Relaxed surfaces of Ho2Se3O9 (P63/m)

Miller indices refer to the conventional cell with roughly a = 8.5 Å, c = 8.2 Å. A slab's termination, or an adsorbate's site, needn't be the most stable one. Unless it was free, the lattice is the bulk crystal's, which may come from another functional.

A (10-11) slab (8 Ho, 36 O and 12 Se atoms), relaxed in r2SCAN with the first 24 atoms held:
56
Lattice="8.5212 0 0 4.2606 10.96 0 0 0 26.2221" pbc="T T F"
O 6.099 9.773 11.202
O 4.73 0.614 11.317
O 2.422 4.163 11.343
Ho 4.261 10.875 11.503
Se 10.928 7.627 11.596
O 0.929 2.039 11.714
O 11.413 9.225 11.803
Ho 4.261 4.567 12.413
O 6.953 1.294 12.533
O 3.622 6.804 12.5
Se 5.287 0.997 12.858
O 4.73 2.567 13.096
O 8.052 4.446 13.126
Se 7.495 6.017 13.364
O 0.639 0.21 13.722
O 5.829 5.72 13.69
Ho 8.521 2.447 13.809
O 5.629 8.749 14.419
O 3.331 4.975 14.508
Se 6.114 10.347 14.626
Ho 4.261 7.099 14.719
O 1.838 2.85 14.879
O 8.052 6.4 14.905
O 10.944 8.201 15.021
O 3.597 9.215 7.551
Se 11.801 10.875 7.824
O 4.88 5.436 8.078
O 10.138 10.922 8.056
Ho 4.369 7.482 8.559
O 5.4 2.93 8.781
Se 5.956 4.498 9.024
O 7.454 10.187 8.991
Ho 4.377 1.064 9.258
O 8.093 0.127 9.416
O 6.235 7.906 9.368
O 2.513 2.167 9.607
O 2.888 7.267 10.025
Se 7.221 9.036 10.186
Se 1.437 3.124 10.461
O 5.437 4.839 10.606
O 7.345 2.175 15.616
Se 2.824 3.89 15.761
Se 9.822 8.938 16.036
O 5.634 10.707 16.197
O 10.268 4.846 16.615
O 4.689 6.886 16.806
O 10.807 10.067 16.854
Ho 8.405 5.95 16.964
Se 6.826 2.516 17.198
O 9.588 7.787 17.231
O 7.382 4.083 17.441
Ho 4.152 10.492 17.663
O 7.902 1.577 18.144
O 6.904 7.052 18.167
Se 5.241 7.099 18.398
O 4.925 8.759 18.671

A (11-22) slab (16 Ho, 72 O and 24 Se atoms), relaxed in r2SCAN with the first 44 atoms held:
112
Lattice="11.759 0 0 0 14.7592 0 0 0 28.7397" pbc="T T F"
Se 1.805 12.777 11.951
Se 1.549 2.187 12.194
O 3.471 12.818 12.19
O 5.434 4.311 12.268
O 1.478 11.114 12.262
O 1.268 8.398 12.461
O 8.927 1.941 12.592
O 4.783 1.127 12.888
O 2.707 6.252 12.916
O 10.322 5.439 13.211
O 6.222 13.741 13.342
O 2.056 3.068 13.535
O 6.011 11.025 13.542
Se 5.941 5.193 13.609
O 4.019 9.321 13.614
Se 5.684 9.362 13.853
O 9.558 13.632 13.937
O 11.428 10.007 13.983
Ho 1.985 9.839 14.143
Ho 7.865 12.299 14.143
Se 5.341 0.204 14.179
O 7.255 4.311 14.183
Ho 8.297 2.46 14.597
Ho 2.417 4.92 14.597
O 8.907 10.448 14.557
Se 10.82 14.555 14.56
O 6.603 1.127 14.802
O 4.734 4.752 14.757
Se 10.477 5.397 14.887
O 0.383 5.439 15.126
Se 10.221 9.566 15.13
O 10.15 3.734 15.198
O 2.347 11.691 15.204
O 9.94 1.018 15.397
O 5.84 9.321 15.528
O 1.695 8.507 15.824
O 11.379 13.632 15.852
O 7.234 12.818 16.147
O 3.134 6.362 16.278
O 0.931 1.941 16.55
O 2.924 3.645 16.478
O 10.727 10.448 16.472
Se 2.853 12.573 16.545
Se 2.597 1.982 16.789
O 10.465 10.305 7.047
O 3.707 14.098 7.634
O 1.09 11.296 7.773
Se 0.141 9.911 7.863
O 6.754 10.595 8.165
O 4.108 10.56 8.41
Ho 8.896 10.429 8.591
Ho 2.896 12.303 8.562
Se 5.076 14.513 8.566
Se 5.509 9.789 8.999
O 4.596 1.066 9.463
O 11.198 9.962 9.462
O 9.012 12.373 9.464
O 8.348 8.685 9.651
O 4.881 13.188 9.697
O 9.722 6.557 10.304
O 1.698 12.778 10.271
O 9.206 3.635 10.58
O 5.601 10.42 10.574
O 7.063 2.1 10.734
Se 8.744 2.046 10.906
O 0.874 6.233 11.005
Se 8.64 7.644 10.97
Se 9.281 12.932 11.033
O 2.779 2.572 11.105
Ho 4.962 2.42 11.222
Ho 10.866 4.904 11.242
O 0.263 3.106 11.6
Se 2.135 7.146 11.619
O 10.368 11.815 11.65
Ho 11.362 9.881 11.708
Ho 5.519 12.306 11.653
O 7.827 12.383 11.787
O 9.636 8.62 11.938
O 6.526 6.139 16.802
O 8.334 2.376 16.953
Ho 4.799 4.878 17.031
Ho 10.643 2.453 17.087
O 5.793 2.944 17.09
Se 2.267 7.614 17.121
O 4.14 11.653 17.14
Ho 5.295 9.855 17.498
Ho 11.2 12.339 17.518
O 1.623 12.187 17.635
Se 6.881 1.828 17.707
O 3.528 8.527 17.735
Se 7.522 7.116 17.769
Se 7.417 12.713 17.834
O 9.098 12.659 18.006
O 10.56 4.339 18.166
O 6.955 11.124 18.159
O 6.439 8.202 18.436
O 2.705 1.982 18.469
O 11.281 1.571 19.042
O 7.814 6.074 19.089
O 7.15 2.387 19.276
O 4.964 4.797 19.278
O 11.566 13.693 19.277
Se 10.653 4.971 19.74
Ho 7.266 4.33 20.149
Se 11.085 0.246 20.173
Ho 1.507 2.456 20.178
O 0.294 4.199 20.33
O 9.407 4.164 20.575
Se 4.261 4.848 20.877
O 3.313 3.463 20.967
O 0.696 0.661 21.106
O 5.696 4.454 21.693

A (21-34) slab (28 Ho, 126 O and 42 Se atoms), relaxed in r2SCAN with the first 112 atoms held:
196
Lattice="16.8374 0 0 -3.8999 18.4635 0 0 0 30.642" pbc="T T F"
Ho 5.905 1.761 12.335
Se 4.842 5.273 12.316
Se 7.656 9.474 12.392
O 4.17 16.58 12.42
O 8.018 2.194 12.518
O 0.588 3.666 12.543
O 11.696 7.733 12.639
O -1.328 9.181 12.607
O 7.77 14.021 12.587
O 15.347 1.097 12.708
O 0.083 11.516 12.741
Se 1.154 12.864 12.665
O 2.041 18.089 12.683
Ho 4.257 10.781 12.843
Ho 6.112 15.381 12.882
O -1.079 6.602 13.016
O 8.328 8.074 13.042
O 10.286 14.646 12.984
O 2.599 12.141 13.137
Se 9.215 13.299 13.059
O 11.697 16.982 13.118
O -1.327 18.429 13.086
O 13.681 4.033 13.181
O 6.25 5.505 13.207
O 6.198 9.582 13.305
Se 2.713 16.689 13.332
Se 9.427 2.426 13.409
Ho 8.363 5.938 13.389
Se 1.187 4.175 14.031
Ho 12.374 14.926 13.975
Se 11.31 18.438 13.955
O -2.298 11.281 14.059
O 9.041 3.882 14.246
O 1.301 8.722 14.226
O -2.35 15.359 14.157
O 7.057 16.831 14.182
O 5.227 2.434 14.278
Se 11.523 7.565 14.304
O 12.409 12.789 14.322
O 4.979 14.261 14.348
O 10.451 6.217 14.38
Ho 14.626 5.482 14.482
Ho -0.357 10.082 14.521
O 3.817 9.347 14.623
O 9.29 1.303 14.655
O 1.859 2.775 14.681
Se 2.746 8 14.699
O 9.041 13.13 14.725
O 16.619 0.206 14.846
O 12.968 6.842 14.776
O 5.228 11.683 14.757
O 3.312 17.198 14.82
O -0.271 4.283 14.944
Ho 1.895 0.639 15.028
Se 13.081 11.39 14.971
Se -0.942 15.59 15.048
Ho 5.905 9.627 15.614
Se 4.842 13.139 15.594
O 8.07 5.982 15.698
Se 7.656 17.339 15.671
O 8.018 10.06 15.796
O 0.588 11.531 15.821
Se 5.054 2.266 15.943
O 11.669 3.423 15.866
O 11.696 15.599 15.917
O -1.328 17.046 15.885
O 3.982 0.918 16.019
O 5.94 7.49 15.961
O -1.49 8.962 15.987
Ho 8.157 0.183 16.121
Ho 10.011 4.783 16.16
Se 13.114 2.701 16.338
O 14.186 4.048 16.262
O -1.079 14.468 16.294
O 8.328 15.94 16.32
O 6.499 1.543 16.416
O -1.241 6.384 16.396
O 2.572 7.831 16.364
O 13.681 11.898 16.46
O 6.25 13.37 16.485
Se 6.613 6.091 16.611
O 6.198 17.448 16.583
Se 9.427 10.291 16.687
Ho 8.363 13.803 16.667
Se -1.627 7.84 17.233
O 1.601 0.683 17.337
Ho -0.564 4.328 17.253
Se 1.187 12.04 17.31
O 1.549 4.76 17.435
O 10.956 6.232 17.461
O 9.041 11.747 17.524
O 1.301 16.588 17.505
O 16.309 2.191 17.6
O 8.879 3.663 17.626
O 5.227 10.3 17.556
Se 11.523 15.43 17.582
O 10.451 14.083 17.658
Ho -2.212 13.348 17.76
Ho -0.357 17.948 17.799
O 9.29 9.169 17.934
O 3.817 17.213 17.901
O 9.128 1.085 18.035
O 12.941 2.532 18.003
O 1.859 10.64 17.959
Se 2.746 15.865 17.977
O 7.212 6.599 18.099
O -0.218 8.071 18.124
O 12.968 14.708 18.055
Se 0.144 0.792 18.25
O -0.271 12.149 18.222
Se 2.958 4.992 18.326
Ho 1.895 8.504 18.307
O -1.612 11.943 7.302
Se -0.433 10.992 8.058
O 0.821 12.1 8.226
O 12.013 11.398 8.453
O 4.337 13.289 8.807
O 7.9 6.346 8.94
Ho 13.878 12.472 8.941
O 4.473 8.506 9.073
O 13.611 14.599 9.233
O 2.377 10.03 9.438
Ho 2.594 12.155 9.487
O 10.435 6.597 9.623
O 12.11 9.019 9.635
O -1.233 10.948 9.618
Se 9.182 5.48 9.665
Ho 6.243 7.46 9.746
Se 11.619 10.59 9.886
Se 3.071 8.608 10.045
Se 5.509 13.068 10.026
Ho 12.286 7.083 10.701
O 14.759 3.356 10.801
O 12.975 11.238 10.783
Se -2.615 14.841 10.817
O 1.4 1.022 10.938
O 12.675 4.969 10.934
O 14.442 7.526 10.895
O 7.076 9.007 10.881
O 4.532 11.906 10.934
O -1.873 13.236 10.895
O 5.393 14.44 10.947
O 5.07 6.314 10.98
O 1.381 13.024 11.012
O 4.013 1.249 11.272
O 8.739 5.526 11.307
Se 2.785 0.115 11.406
Ho -0.335 2.181 11.402
Se 13.266 3.538 11.607
O 5.178 3.789 11.618
O 3.625 9.124 11.559
Se -0.973 7.703 11.756
Ho -1.912 11.22 11.78
O 12.911 14.607 11.775
Se 8.773 2.562 18.886
O 7.826 14.122 18.867
Ho 5.812 17.509 18.862
O 2.622 6.477 19.024
Se 11.371 6.728 19.035
O 4.175 1.142 19.083
Ho 8.135 8.084 19.24
Se 5.015 10.151 19.236
O -0.939 4.739 19.335
O 3.787 9.017 19.37
O 2.519 15.705 19.63
O 10.195 2.74 19.747
O 2.73 3.951 19.662
O 11.962 5.296 19.708
O 6.399 9.243 19.704
O -1.493 14.289 19.695
O 5.772 15.493 19.747
O -0.632 16.823 19.708
O 0.724 1.259 19.761
O 9.878 6.91 19.841
Se 6.515 13.888 19.825
Ho 12.351 3.183 19.941
O 7.762 17.491 19.859
Se 4.729 1.657 20.597
Se -1.609 15.661 20.616
Se 9.118 18.139 20.756
Ho 1.556 2.805 20.896
O 12.527 1.247 21.007
O 14.202 3.669 21.019
Se 15.455 4.786 20.977
O 5.133 17.781 21.024
O 5.423 0.236 21.204
Ho 1.306 16.574 21.155
O 7.126 14.13 21.409
O 3.327 1.759 21.569
O -0.1 3.919 21.702
Ho 6.86 16.257 21.701
O -0.437 15.44 21.835
O 8.724 17.331 22.189
O 3.079 16.629 22.416
Se 4.333 17.737 22.584
O 5.512 16.786 23.34

A (0001) slab (8 Ho, 36 O and 12 Se atoms), relaxed in r2SCAN with the first 28 atoms held:
56
Lattice="8.5212 0 0 -4.2606 7.3796 0 0 0 32.1738" pbc="T T F"
Ho 0 4.92 12.349
O 2.892 1.127 12.74
O 6.099 1.941 12.74
O 3.791 4.311 12.74
Se 2.407 0.204 14.061
Se 7.141 1.982 14.061
O -0.929 3.645 14.061
O 1.568 4.752 14.061
Se 3.234 5.193 14.061
O -0.639 6.362 14.061
O 2.892 1.127 15.382
O 6.099 1.941 15.382
O 3.791 4.311 15.382
Ho 0 4.92 15.773
Ho 4.261 2.46 16.4
O 0.47 3.068 16.792
O -1.838 5.439 16.792
O 1.369 6.252 16.792
O 4.9 1.018 18.113
Se 1.027 2.187 18.113
O 2.692 2.627 18.113
O 5.19 3.734 18.113
Se -2.88 5.397 18.113
Se 1.854 7.175 18.113
O 0.47 3.068 19.434
O -1.838 5.439 19.434
O 1.369 6.252 19.434
Ho 4.261 2.46 19.825
O 0.652 2.944 8.416
O -2.037 5.343 8.416
O 1.385 6.472 8.416
Ho 0 4.92 9.071
Se 1.005 2.173 9.884
Se -2.881 5.423 9.884
Se 1.876 7.163 9.884
O 4.925 0.868 10.194
O 2.55 2.681 10.194
O 5.307 3.831 10.194
O 0.091 3.306 10.866
O -1.443 5.648 10.866
O 1.352 5.805 10.866
Ho 4.261 2.46 11.577
Ho 0 4.92 20.597
O 2.909 1.575 21.308
O 5.703 1.732 21.308
O 4.17 4.073 21.308
O -1.047 3.549 21.98
O 1.711 4.699 21.98
O -0.664 6.512 21.98
Se 2.385 0.216 22.29
Se 7.142 1.957 22.29
Se 3.256 5.206 22.29
Ho 4.261 2.46 23.103
O 2.875 0.908 23.758
O 6.297 2.036 23.758
O 3.609 4.435 23.758

A (10-11) slab (12 Ho, 54 O and 18 Se atoms), relaxed in r2SCAN with the first 38 atoms held:
84
Lattice="8.5212 0 0 4.2606 10.96 0 0 0 31.6782" pbc="T T F"
Ho 4.261 4.567 12.413
O 6.953 1.294 12.533
O 3.622 6.804 12.5
Se 5.287 0.997 12.858
O 4.73 2.567 13.096
O 8.052 4.446 13.126
Se 7.495 6.017 13.364
O 0.639 0.21 13.722
O 5.829 5.72 13.69
Ho 8.521 2.447 13.809
O 5.629 8.749 14.419
O 3.331 4.975 14.508
Se 6.114 10.347 14.626
Ho 4.261 7.099 14.719
O 1.838 2.85 14.879
O 8.052 6.4 14.905
O 10.944 8.201 15.021
O 7.153 2.303 15.48
Se 2.88 3.855 15.737
Se 9.902 9.15 15.941
O 5.629 10.702 16.198
O 10.359 4.804 16.658
O 4.73 6.605 16.773
O 10.944 10.154 16.8
Ho 8.521 5.906 16.96
Se 6.668 2.658 17.052
O 9.45 8.03 17.17
O 7.153 4.256 17.259
Ho 4.261 10.558 17.869
O 7.882 1.835 17.956
O 6.953 7.285 17.989
Se 5.287 6.988 18.315
O 4.73 8.558 18.552
O 8.052 10.437 18.582
Se 3.234 1.048 18.82
O 1.568 0.751 19.146
O 9.16 6.201 19.179
Ho 8.521 8.438 19.265
O 11.69 9.068 7.282
Se 11.764 10.655 7.888
O 5.924 0.132 8.214
O 4.369 5.67 8.428
O 4.983 3.102 8.828
Ho 3.975 7.76 8.854
Se 5.617 4.657 9.006
O 7.391 10.168 9.108
Ho 4.242 1.098 9.279
O 2.246 2.028 9.502
O 5.983 7.989 9.479
O 12.355 10.2 9.46
O 10.929 7.469 10.282
Se 7.117 8.981 10.267
Se 1.365 3.109 10.429
O 5.517 4.878 10.685
O 4.777 0.657 11.282
O 2.501 3.951 11.337
O 6.151 9.771 11.423
O 9.285 2.016 11.628
Ho 4.261 10.806 11.553
Se 10.777 7.708 11.943
O 11.349 9.271 12.168
O 9.954 3.734 19.51
Se 10.526 5.296 19.735
O 7.758 0.029 20.05
Ho 8.521 2.199 20.126
O 6.631 3.234 20.256
O 10.281 9.054 20.341
O 3.744 1.387 20.396
O 7.265 8.126 20.993
Se 11.417 9.896 21.249
Se 5.665 4.024 21.411
O 10.374 5.536 21.396
O 6.275 0.017 22.177
O 8.948 2.805 22.218
O 6.799 5.016 22.199
Ho 4.279 0.946 22.399
O 5.391 2.836 22.57
Se 7.165 8.347 22.673
Ho 8.807 5.245 22.824
O 7.799 9.902 22.85
O 8.413 7.335 23.251
O 2.597 1.913 23.464
Se 1.018 2.35 23.791
O 9.614 3.936 24.396

A (11-22) slab (24 Ho, 108 O and 36 Se atoms), relaxed in r2SCAN with the first 56 atoms held:
168
Lattice="11.759 0 0 0 14.7592 0 0 0 34.6118" pbc="T T F"
Ho 8.297 2.46 14.597
Ho 2.417 4.92 14.597
O 8.907 10.448 14.557
Se 10.82 14.555 14.56
O 6.603 1.127 14.802
O 4.734 4.752 14.757
Se 10.477 5.397 14.887
O 0.383 5.439 15.126
Se 10.221 9.566 15.13
O 10.15 3.734 15.198
O 2.347 11.691 15.204
O 9.94 1.018 15.397
O 5.84 9.321 15.528
O 1.695 8.507 15.824
O 11.379 13.632 15.852
O 7.234 12.818 16.147
O 3.134 6.362 16.278
O 0.931 1.941 16.55
O 2.924 3.645 16.478
O 10.727 10.448 16.472
Se 2.853 12.573 16.545
Se 2.597 1.982 16.789
O 8.34 2.627 16.919
O 6.471 6.252 16.874
Ho 10.657 2.46 17.079
Ho 4.777 4.92 17.079
Se 2.254 7.584 17.115
O 4.167 11.691 17.119
O 5.819 3.068 17.493
Se 7.732 7.175 17.497
Ho 5.209 9.839 17.533
Ho 11.089 12.299 17.533
O 3.516 8.507 17.738
O 1.646 12.132 17.693
Se 7.39 12.777 17.823
Se 7.133 2.187 18.066
O 11.018 4.311 18.14
O 7.063 11.114 18.134
O 9.055 12.818 18.062
O 6.852 8.398 18.333
O 2.752 1.941 18.464
O 10.367 1.127 18.76
O 8.291 6.252 18.788
O 4.147 5.439 19.083
O 0.047 13.741 19.214
O 7.64 3.068 19.408
O 11.595 11.025 19.414
Se 11.525 5.193 19.481
O 9.603 9.321 19.486
Se 11.268 9.362 19.725
O 3.383 13.632 19.81
O 5.253 10.007 19.855
Ho 7.569 9.839 20.015
Ho 1.69 12.299 20.015
Se 10.926 0.204 20.051
O 1.08 4.311 20.055
O 10.509 10.474 7.029
O 3.795 14.125 7.641
O 1.109 11.453 7.843
Se 0.168 10.059 7.862
O 6.792 10.731 8.095
O 4.147 10.646 8.369
Ho 8.925 10.573 8.56
Ho 2.947 12.382 8.621
Se 5.124 14.571 8.61
Se 5.566 9.865 8.901
O 11.2 10.075 9.447
O 4.556 1.108 9.48
O 8.374 8.784 9.543
O 9.055 12.488 9.492
O 4.934 13.254 9.755
O 9.678 6.644 10.288
O 1.947 12.889 10.435
O 5.673 10.429 10.498
O 9.187 3.694 10.599
O 7.133 2.036 10.651
Se 8.807 2.081 10.902
Se 8.625 7.788 10.905
O 0.843 6.316 10.975
O 2.947 2.978 11.123
Se 9.316 13.032 11.071
Ho 5.057 2.408 11.225
Ho 10.833 5.005 11.219
O 0.341 3.255 11.386
Se 2.14 7.172 11.582
O 10.49 11.986 11.646
Ho 5.618 12.281 11.64
Ho 11.394 10.005 11.687
O 9.64 8.77 11.85
O 7.909 12.364 11.818
Se 1.643 2.39 12.018
Se 2.001 12.814 12.12
O 5.516 4.255 12.291
O 1.324 8.553 12.257
O 1.519 11.182 12.329
O 3.64 12.667 12.445
O 8.911 1.985 12.597
O 4.798 1.071 12.855
O 2.579 6.37 12.992
O 10.306 5.453 13.214
O 6.263 13.742 13.337
O 1.901 3.132 13.524
O 6.109 10.974 13.475
Se 5.964 5.177 13.618
O 4.059 9.347 13.589
Se 5.718 9.33 13.851
O 11.445 9.988 13.988
O 9.537 13.649 13.961
Ho 2.012 9.818 14.131
Se 5.365 0.183 14.175
Ho 7.87 12.291 14.169
O 7.27 4.34 14.261
Ho 2.116 2.468 20.443
O 2.716 10.419 20.351
Se 4.621 14.576 20.437
Ho 7.974 4.941 20.481
O 10.301 4.771 20.624
O 0.449 1.11 20.651
Se 4.269 5.43 20.761
O 5.927 5.413 21.022
Se 4.023 9.582 20.993
O 3.878 3.786 21.137
O 8.086 11.627 21.088
O 3.724 1.018 21.275
O 11.439 9.307 21.397
O 7.407 8.39 21.62
O 5.189 13.688 21.757
O 1.075 12.774 22.014
O 6.347 2.092 22.166
O 8.467 3.577 22.283
O 4.47 10.504 22.321
O 8.663 6.206 22.355
Se 7.985 1.945 22.492
Se 8.343 12.369 22.594
O 2.078 2.396 22.794
O 0.347 5.989 22.762
Ho 10.352 4.754 22.924
Ho 4.368 2.478 22.972
O 11.256 2.773 22.966
Se 7.846 7.587 23.029
O 9.646 11.504 23.226
Ho 10.913 9.754 23.393
Ho 4.929 12.351 23.387
Se 0.671 1.727 23.54
O 7.039 11.781 23.489
O 9.143 8.443 23.637
Se 1.361 6.971 23.707
Se 1.179 12.679 23.71
O 0.8 11.066 24.013
O 2.853 12.724 23.961
O 4.314 4.33 24.114
O 8.04 1.87 24.177
O 0.308 8.115 24.323
O 5.052 1.505 24.857
O 0.931 2.271 25.119
O 1.612 5.975 25.068
O 5.43 13.651 25.132
O 10.546 4.684 25.165
Se 4.421 4.895 25.711
Se 4.862 0.189 26.002
Ho 7.039 2.377 25.991
Ho 1.061 4.186 26.052
O 5.839 4.114 26.243
O 3.194 4.029 26.516
Se 9.819 4.7 26.75
O 8.878 3.306 26.769
O 6.192 0.634 26.971
O 11.237 4.285 27.583

A (10-11) slab (8 Ho, 36 O and 12 Se atoms), relaxed in r2SCAN+rVV10 with the first 24 atoms held:
56
Lattice="8.2736 0 0 4.1368 10.7645 0 0 0 26.151" pbc="T T F"
O 2.34 4.334 11.223
O 5.933 9.62 11.331
O 4.455 0.667 11.383
Ho 8.274 0.046 11.497
Se 10.512 7.629 11.587
O 0.969 2.146 11.7
O 10.932 9.252 11.743
Ho 4.137 4.634 12.388
O 3.543 6.877 12.43
O 6.71 1.461 12.468
Se 5.08 1.085 12.89
O 7.955 4.592 13.017
O 4.455 2.63 13.134
Se 7.331 6.136 13.261
O 0.594 0.344 13.721
O 5.7 5.76 13.683
Ho 8.274 2.587 13.763
O 5.615 8.733 14.408
O 3.168 5.075 14.451
Se 6.036 10.356 14.564
Ho 4.137 7.175 14.654
O 7.955 6.554 14.768
O 10.614 8.366 14.82
O 1.797 2.888 14.928
O 3.627 9.145 7.561
Se 7.373 0.027 7.819
O 4.806 5.378 8.131
O 9.85 10.752 8.074
Ho 4.263 7.408 8.636
O 5.45 2.911 8.866
Se 5.937 4.505 9.077
O 7.189 10.071 9.071
Ho 4.262 1.13 9.298
O 7.933 0.281 9.404
O 2.447 2.326 9.516
O 6.113 7.738 9.534
O 10.937 7.283 9.995
Se 7.068 8.93 10.294
Se 1.359 3.237 10.409
O 5.409 4.84 10.657
O 7.001 2.381 15.494
Se 2.778 3.984 15.742
Se 9.479 9.055 15.857
O 5.61 10.703 16.156
O 9.963 4.895 16.636
O 10.434 10.248 16.617
O 4.477 6.94 16.747
Ho 8.148 6.091 16.853
Se 6.473 2.716 17.074
O 9.359 7.915 17.08
O 6.961 4.311 17.285
Ho 12.285 10.578 17.515
O 7.604 1.843 18.02
O 6.697 7.234 18.077
Se 5.037 7.194 18.332
O 4.647 8.84 18.59

A (11-22) slab (16 Ho, 72 O and 24 Se atoms), relaxed in r2SCAN+rVV10 with the first 44 atoms held:
112
Lattice="11.5321 0 0 0 14.3303 0 0 0 28.3986" pbc="T T F"
Se 1.988 12.494 11.856
O 5.681 4.279 12.037
Se 1.736 2.04 12.101
O 1.755 10.799 12.083
O 3.654 12.611 12.072
O 1.486 8.092 12.345
O 9.031 1.719 12.45
O 3.036 5.998 12.672
O 4.849 1.167 12.845
O 10.386 5.446 13.067
O 6.399 13.404 13.172
Se 6.149 5.125 13.415
O 4.231 8.884 13.445
O 6.13 10.696 13.434
O 2.204 2.886 13.48
Se 5.896 9.002 13.66
O 9.768 13.163 13.667
O 11.47 9.77 13.847
O 7.513 4.279 13.924
Ho 2.245 9.554 13.98
Ho 8.011 11.942 13.98
Se 5.463 0.203 14.081
Se 10.986 14.127 14.317
Ho 8.438 2.388 14.419
Ho 2.672 4.777 14.419
O 8.936 10.051 14.475
O 4.979 4.56 14.551
O 6.681 1.167 14.732
Se 10.553 5.329 14.738
O 2.713 11.444 14.919
O 10.319 3.634 14.965
O 0.686 5.446 14.953
Se 10.3 9.205 14.983
O 10.05 0.926 15.226
O 6.063 8.884 15.332
O 0.068 13.163 15.554
O 1.881 8.332 15.726
O 7.419 12.611 15.948
O 3.431 6.239 16.054
O 1.263 1.719 16.327
O 3.162 3.531 16.315
Se 3.181 12.291 16.297
O 10.768 10.051 16.362
Se 2.929 1.837 16.542
O 10.389 9.936 6.939
O 3.888 13.684 7.47
Se 0.306 9.563 7.739
O 1.203 10.983 7.687
O 6.725 10.274 8.123
O 4.094 10.136 8.43
Se 5.231 14.121 8.428
Ho 8.87 10.124 8.521
Ho 3.012 11.967 8.482
Se 5.533 9.403 8.977
O 4.684 1.084 9.317
O 11.143 9.57 9.342
O 9.064 12.107 9.29
O 8.23 8.438 9.644
O 5.041 12.79 9.553
O 9.808 6.457 10.224
O 1.858 12.572 10.178
O 9.184 3.55 10.535
O 7.168 1.836 10.606
O 5.628 10.023 10.556
Se 8.85 1.911 10.772
O 1.192 5.992 10.782
Se 8.639 7.418 10.943
Se 9.362 12.633 10.868
O 2.926 2.553 11.019
Ho 5.105 2.364 11.109
Ho 10.905 4.772 11.133
Se 2.416 6.934 11.43
O 10.52 11.55 11.408
Ho 5.655 11.962 11.527
O 0.392 2.909 11.563
Ho 11.389 9.576 11.572
O 7.957 11.974 11.633
O 9.567 8.473 11.898
O 6.883 5.857 16.501
O 8.492 2.356 16.765
Ho 5.06 4.754 16.827
O 4.525 11.421 16.835
Ho 10.794 2.368 16.871
O 5.929 2.78 16.991
Se 2.501 7.396 16.968
Ho 5.544 9.558 17.266
Ho 11.345 11.966 17.29
O 1.991 11.778 17.379
Se 7.087 1.697 17.531
Se 7.811 6.912 17.455
O 3.725 8.339 17.617
Se 7.599 12.419 17.626
O 10.821 4.307 17.843
O 9.282 12.494 17.793
O 7.265 10.78 17.864
O 3.059 1.758 18.22
O 6.641 7.874 18.174
O 11.409 1.54 18.846
O 8.22 5.892 18.755
O 7.385 2.223 19.108
O 5.306 4.76 19.057
O 0.233 13.246 19.082
Se 10.917 4.927 19.422
Ho 1.905 2.363 19.917
Ho 7.579 4.207 19.877
Se 11.218 0.209 19.971
O 0.823 4.195 19.968
O 9.724 4.057 20.276
O 3.714 3.347 20.712
Se 4.611 4.767 20.66
O 1.03 0.646 20.928
O 6.061 4.394 21.46

A (10-12) slab (16 Ho, 72 O and 24 Se atoms), relaxed in r2SCAN+rVV10 with the first 56 atoms held:
112
Lattice="8.2736 0 0 0 16.4284 0 0 0 31.0566" pbc="T T F"
Se 1.899 12.947 12.124
O 7.955 1.75 12.289
O 5.933 7.053 12.331
Ho 0 16.04 12.342
O 3.543 4.102 12.478
O 2.659 6.571 12.601
Ho 4.137 8.125 12.875
Se 5.432 11.523 12.923
Se 7.331 3.131 13.022
O 0.319 8.749 12.97
O 5.7 2.638 13.298
O 1.797 15.945 13.541
O 1.478 12.75 13.742
O 3.168 1.741 13.801
O 5.106 10.044 13.751
O 6.795 15.464 13.811
O 6.477 12.268 14.012
O 2.574 9.147 14.254
Se 0.943 8.654 14.531
Se 2.842 0.262 14.63
O 7.955 3.036 14.583
Ho 4.137 3.66 14.677
O 5.615 5.214 14.952
O 4.731 7.683 15.075
O 2.34 4.732 15.222
Ho 0 12.173 15.211
O 0.319 10.035 15.264
Se 6.375 15.266 15.429
Se 6.036 6.697 15.628
O 1.797 0.803 15.835
Ho 4.137 9.79 15.845
O 3.818 11.928 15.793
O 7.68 14.281 15.981
O 6.795 0.321 16.105
Ho 0 1.875 16.379
Se 1.295 5.273 16.426
O 4.455 2.499 16.474
Se 3.194 13.31 16.526
O 1.563 12.816 16.802
O 5.933 9.695 17.044
O 5.615 6.5 17.246
O 0.969 3.794 17.255
O 2.659 9.214 17.314
O 7.304 11.919 17.305
O 2.34 6.018 17.516
O 6.71 2.897 17.758
Se 5.08 2.404 18.035
Se 6.979 10.441 18.134
O 3.818 13.214 18.087
Ho 0 13.838 18.181
O 1.478 15.392 18.456
O 0.594 1.433 18.579
Ho 4.137 5.923 18.715
O 6.477 14.911 18.726
O 4.455 3.785 18.768
Se 2.238 9.016 18.933
O 5.171 2.125 7.364
O 1.904 0.832 8.085
O 4.484 4.51 8.161
O 3.377 8.033 8.194
Se 5.706 3.369 8.375
Ho 3.983 0.863 8.697
O 4.969 15.344 8.824
Ho 4.045 6.289 9.325
Se 3.145 9.242 9.366
Se 1.14 1.432 9.486
O 1.524 9.104 9.733
O 5.265 2.552 9.869
O 6.03 5.853 10.027
O 2.595 2.189 10.128
O 7.146 8.202 10.32
O 2.458 5.281 10.376
O 1.095 0.092 10.45
Se 5.176 15.105 10.494
O 3.877 8.325 10.67
O 6.666 15.739 10.808
O 4.178 0.052 10.938
Se 7.034 6.718 11.093
Ho 0.022 9.883 11.182
O 1.481 11.434 11.463
O 0.655 13.957 11.638
Ho 4.122 2.077 11.716
O 6.449 10.956 11.707
Se 2.175 5.085 12.019
Se 1.962 0.45 19.038
Ho 0.015 3.458 19.34
O 5.961 11.007 19.35
O 3.482 8.006 19.419
O 2.656 10.53 19.593
Ho 4.115 12.081 19.874
Se 5.376 15.246 19.963
O 8.233 5.483 20.118
O 5.745 6.224 20.249
O 0.26 13.638 20.386
O 3.042 5.443 20.607
Se 7.234 6.859 20.563
O 1.679 0.254 20.68
O 5.264 13.761 20.736
O 1.542 3.346 20.929
O 6.381 16.11 21.03
O 7.146 2.983 21.188
O 2.613 12.859 21.324
Se 2.997 4.102 21.57
Se 0.992 12.721 21.691
Ho 0.092 15.674 21.731
O 7.441 6.62 22.233
Ho 0.153 4.672 22.36
Se 6.705 2.166 22.681
O 7.926 1.025 22.896
O 0.76 13.931 22.863
O 2.233 4.703 22.971
O 7.24 3.41 23.692
